Relaxed structures from a DFT study of the aqueous equilibrium [Al(C2HO4)(H2O)4]²⁺ ⇌ [Al(C2O4)(H2O)4]⁺ + H⁺; ligand, in any protonation state: oxalate

They can include metastable forms and fragments. Learned potentials proposed many of the starting structures.

A dissolved species (1 Al, 2 C, 11 H and 9 O atoms, charge +2, singlet), relaxed in B3LYP-D4 in a continuum of water:
23
pbc="F F F"
Al 0.607 -0.22 0.324
O -3.267 1.803 -0.313
C -3.01 1.108 -1.409
O -3.742 1.102 -2.37
C -1.687 0.297 -1.369
O -1.042 0.424 -0.269
O -1.366 -0.377 -2.346
O 0.385 0.901 1.846
O 1.535 1.214 -0.559
O 2.286 -0.808 1.037
O 0.783 -1.327 -1.203
O -0.248 -1.676 1.244
H -0.125 -2.59 0.936
H 0.893 0.761 2.664
H 2.42 -1.723 1.337
H 1.914 1.949 -0.046
H 0.086 -1.13 -1.893
H 3.131 -0.482 0.684
H 1.639 -1.48 -1.636
H -0.488 1.254 2.088
H 2.14 1.031 -1.299
H -2.546 1.665 0.337
H -0.297 -1.696 2.215

A dissolved species (1 Al, 2 C, 9 H and 8 O atoms, charge +2, singlet), relaxed in B3LYP-D4 in a continuum of water:
20
pbc="F F F"
Al 0.287 -0.079 0.374
O -1.019 1.224 0.075
C -1.598 1.228 -1.072
O -2.463 1.973 -1.495
C -1.042 0.085 -1.959
O -0.164 -0.63 -1.461
O -1.483 -0.096 -3.154
O 1.632 1.097 -0.306
O -1.039 -1.27 1.066
O 0.701 0.478 2.132
O 1.566 -1.477 0.382
H -0.798 -2.074 1.558
H 1.512 -2.225 -0.238
H 1.519 2.062 -0.261
H 1.509 0.968 2.358
H 0.396 0.002 2.924
H 2.579 0.903 -0.193
H -1.872 -0.93 1.436
H 1.952 -1.804 1.213
H -2.174 0.564 -3.379

A dissolved species (1 Al, 2 C, 11 H and 9 O atoms, charge +2, singlet), relaxed in B3LYP-D4 in a continuum of water:
23
pbc="F F F"
Al -0.764 -0.262 0.144
O 1.02 0.182 0.462
C 1.981 0.501 -0.306
O 1.979 0.519 -1.544
C 3.294 0.907 0.415
O 4.275 1.235 -0.406
O 3.409 0.924 1.618
O -1.036 -0.128 2.014
O -0.454 -0.421 -1.721
O -2.617 -0.707 -0.056
O -1.233 1.595 -0.062
O -0.374 -2.134 0.336
H 3.967 1.15 -1.334
H -1.887 -0.247 2.467
H -0.357 0.125 2.659
H 0.435 -0.051 -1.985
H -1.123 -0.161 -2.377
H -3.253 -0.074 -0.431
H -2.899 -1.602 -0.314
H -1.532 1.943 -0.92
H -1.726 2.063 0.634
H -0.654 -2.621 1.13
H -0.45 -2.736 -0.424

A dissolved species (1 Al, 2 C, 11 H and 9 O atoms, charge +2, singlet), relaxed in B3LYP-D4 in a continuum of water:
23
pbc="F F F"
Al 0.051 -0.685 -0.231
O -0.365 1.065 0.263
C 0.072 1.843 1.183
O 0.901 1.576 2.051
C -0.554 3.263 1.144
O -1.439 3.452 0.18
O -0.25 4.124 1.935
O 0.397 -2.471 -0.837
O -1.453 -1.357 0.757
O 1.564 -0.091 -1.263
O -1.093 -0.429 -1.732
O 1.138 -0.918 1.302
H -1.532 2.627 -0.343
H 0.022 -3.243 -0.38
H 1.263 -2.729 -1.197
H -1.33 -1.915 1.544
H -2.259 -1.657 0.303
H 1.553 -0.119 -2.235
H 2.472 -0.282 -0.973
H -1.072 -1.022 -2.502
H -1.338 0.461 -2.038
H 1.292 -0.059 1.789
H 1.962 -1.433 1.279

A dissolved species (1 Al, 2 C, 11 H and 9 O atoms, charge +2, singlet), relaxed in B3LYP-D4 in a continuum of water:
23
pbc="F F F"
Al -0.761 -0.275 0.147
O 1.023 0.166 0.465
C 1.986 0.481 -0.304
O 1.985 0.491 -1.542
C 3.296 0.893 0.417
O 4.28 1.213 -0.405
O 3.408 0.921 1.62
O -1.028 -0.159 2.028
O -0.451 -0.437 -1.717
O -2.615 -0.721 -0.055
O -1.234 1.581 -0.055
O -0.374 -2.145 0.35
H 3.975 1.121 -1.333
H -1.915 -0.063 2.415
H -0.395 0.306 2.602
H 0.442 -0.074 -1.98
H -1.117 -0.175 -2.374
H -3.245 -0.096 -0.452
H -2.898 -1.621 -0.293
H -1.531 1.927 -0.915
H -1.732 2.048 0.637
H -0.646 -2.628 1.149
H -0.453 -2.753 -0.406

A dissolved species with 12 outer waters (1 Al, 2 C, 35 H and 21 O atoms, charge +2, singlet), relaxed in B3LYP-D4 in a continuum of water:
59
pbc="F F F"
Al 0.115 -0.362 0.155
O 1.942 0.1 0.481
C 2.976 0.236 -0.222
O 3.092 0.081 -1.452
C 4.245 0.66 0.565
O 5.316 0.843 -0.179
O 4.252 0.811 1.769
O -0.131 -0.265 2.024
O 0.478 -0.54 -1.743
O -1.71 -0.794 -0.07
O -0.289 1.478 -0.07
O 0.589 -2.201 0.335
H 5.094 0.665 -1.118
H -0.968 0.123 2.425
H 0.646 -0.032 2.6
H 1.431 -0.361 -1.935
H -0.059 -0.012 -2.402
H -2.263 -0.403 -0.805
H -2.015 -1.732 0.087
H 0.007 2.024 -0.847
H -1.082 1.926 0.342
H 0.367 -2.699 1.179
H 0.4 -2.791 -0.441
O -0.92 0.98 -3.407
H -0.509 1.836 -3.125
H -0.785 0.903 -4.364
O 0.412 2.961 -2.184
H 0.207 3.907 -2.14
H 1.367 2.888 -2.454
O 0.112 -3.534 2.546
H 0.802 -3.179 3.166
H -0.736 -3.307 2.957
O -2.535 -3.273 0.433
H -1.782 -3.772 0.788
H -2.802 -3.764 -0.36
O -4.411 2.328 -0.735
H -4.009 1.618 -1.292
H -4.566 3.07 -1.339
O 2.074 0.187 3.476
H 2.104 0.83 4.201
H 2.795 0.439 2.858
O -2.29 0.837 3.026
H -2.461 1.527 2.338
H -3.065 0.255 3.008
O 2.992 2.562 -2.867
H 3.129 2.456 -3.821
H 3.148 1.674 -2.488
O 2.027 -2.494 4.171
H 2.121 -1.539 3.945
H 2.902 -2.881 4.011
O -2.4 2.664 1.007
H -2.288 3.599 1.238
H -3.171 2.621 0.375
O -3.136 0.283 -2.034
H -3.684 -0.349 -2.524
H -2.417 0.563 -2.656
O 0.088 -3.42 -2.003
H -0.832 -3.719 -2.075
H 0.085 -2.511 -2.354

A dissolved species with 12 outer waters (1 Al, 2 C, 33 H and 20 O atoms, charge +2, singlet), relaxed in B3LYP-D4 in a continuum of water:
56
pbc="F F F"
Al 0.265 -0.156 -0.514
O -0.94 1.328 -0.533
C -1.782 1.411 -1.496
O -2.639 2.269 -1.655
C -1.589 0.228 -2.497
O -0.692 -0.579 -2.197
O -2.3 0.089 -3.546
O 1.495 0.86 -1.527
O -1.06 -1.169 0.397
O 1.067 0.357 1.099
O 1.362 -1.681 -0.742
H -1.053 -2.163 0.356
H 1.049 -2.341 -1.415
H 1.423 1.866 -1.564
H 1.995 0.732 1.112
H 0.945 -0.184 1.93
H 2.456 0.622 -1.519
H -1.431 -0.884 1.285
H 1.499 -2.209 0.109
H -3.041 0.825 -3.734
O -4.07 1.798 -3.964
H -3.893 2.333 -4.756
H -3.839 2.365 -3.2
O 4.138 0.297 -1.363
H 4.735 0.754 -1.977
H 4.377 -0.643 -1.42
O 0.125 -3.393 -2.401
H -0.401 -2.741 -2.895
H 0.508 -3.989 -3.064
O -0.909 -3.836 0.14
H -1.703 -4.385 0.231
H -0.646 -3.882 -0.807
O -1.908 -0.339 2.744
H -1.918 0.64 2.597
H -2.801 -0.602 3.073
O 1.308 3.463 -1.558
H 1.77 3.877 -2.303
H 1.814 3.736 -0.749
O 0.608 -1.144 3.24
H 0.992 -0.894 4.094
H -0.355 -0.916 3.281
O 1.473 -3.118 1.456
H 0.653 -3.592 1.207
H 1.192 -2.502 2.169
O 3.514 1.357 1.085
H 4.095 1.099 1.818
H 3.912 0.975 0.266
O -4.383 -1.088 3.664
H -4.88 -1.615 3.018
H -4.337 -1.652 4.452
O 2.726 3.982 0.697
H 3.042 3.073 0.912
H 2.169 4.242 1.447
O -1.734 2.286 1.993
H -1.004 2.754 2.427
H -1.402 2.078 1.093
